Relaxed structures: Fm-3m NaCl(100) on F-43m AlP(100)

2 cells of NaCl(100) on 2 of AlP(100), with [010] along [001]; the film is strained by −1.6% and −1.6% in the plane and +0.9% along its normal. The learned potential PET-MAD placed the film on the substrate, for up to three pairs of terminations. DFT then relaxed up to 6 Å on each side of the interface, with the rest of the substrate held and the rest of the film rigid, and the same atoms of each slab alone.

The strained slab of Fm-3m NaCl(100) alone (14 Cl and 14 Na atoms), relaxed in r2SCAN+rVV10:
28
Lattice="3.8633 3.8633 0 -3.8633 3.8633 0 0 0 30.24" pbc="T T F"
Cl 0.008 1.92 6.671
Cl 0.008 5.782 6.67
Na -1.927 3.852 6.784
Na 1.939 3.852 6.786
Na 0.006 1.922 9.489
Cl -1.925 3.852 9.531
Cl 1.939 3.852 9.531
Na 0.008 5.783 9.489
Cl 0.006 1.923 12.319
Na -1.926 3.855 12.319
Na 1.937 3.855 12.319
Cl 0.006 5.786 12.319
Na 0.006 1.923 15.118
Cl -1.926 3.855 15.118
Cl 1.937 3.855 15.118
Na 0.006 5.786 15.118
Cl 0.006 1.923 17.918
Na -1.926 3.855 17.918
Na 1.937 3.855 17.918
Cl 0.006 5.786 17.918
Na 0.016 1.928 20.734
Cl -1.922 3.855 20.703
Cl 1.942 3.855 20.703
Na 0.016 5.791 20.734
Na -1.923 3.854 23.458
Na 1.941 3.854 23.458
Cl 0.009 1.921 23.57
Cl 0.009 5.784 23.57

The interface (14 Al, 14 Cl, 14 Na and 14 P atoms), relaxed in r2SCAN+rVV10:
56
Lattice="3.8633 3.8633 0 -3.8633 3.8633 0 0 0 53.76" pbc="T T F"
P -1.93 3.85 7.184
Al -3.37 3.862 8.876
Al -0.495 3.865 8.88
P 0.002 1.931 10.148
P -0.004 5.797 10.151
Al 1.932 1.963 11.531
Al 1.933 5.763 11.527
P -1.931 3.861 12.868
P 1.931 3.864 12.907
Al 0 0 14.248
Al 0 3.863 14.248
P 0 1.932 15.614
P 0 5.795 15.614
Al -1.932 1.932 16.98
Al 1.932 1.932 16.98
P -1.932 3.863 18.346
P 1.932 3.863 18.346
Al 0 0 19.712
Al 0 3.863 19.712
P -0.015 1.932 21.088
P 0.004 5.795 21.071
Al -1.921 5.795 22.426
Al 1.906 5.795 22.466
P 1.934 3.841 23.831
P -1.929 3.886 23.831
Al -0.002 0.48 25.114
Al -0.003 3.384 25.114
P -0.285 1.931 26.756
Cl -1.184 3.882 29.71
Cl 2.679 3.851 29.711
Na 0.746 1.935 29.768
Na 0.764 5.799 29.805
Cl 0.722 1.935 32.548
Na -1.206 3.87 32.525
Na 2.657 3.862 32.526
Cl 0.73 5.798 32.558
Na 0.721 1.935 35.345
Cl -1.21 3.866 35.345
Cl 2.653 3.866 35.345
Na 0.721 5.798 35.345
Cl 0.721 1.935 38.144
Na -1.21 3.866 38.144
Na 2.653 3.866 38.144
Cl 0.721 5.798 38.144
Na 0.721 1.935 40.944
Cl -1.21 3.866 40.944
Cl 2.653 3.866 40.944
Na 0.721 5.798 40.944
Cl 0.725 1.935 43.729
Cl 0.726 5.798 43.729
Na -1.2 3.871 43.76
Na 2.663 3.871 43.76
Na 0.725 1.934 46.484
Na 0.725 5.798 46.484
Cl -1.207 3.865 46.596
Cl 2.656 3.865 46.596
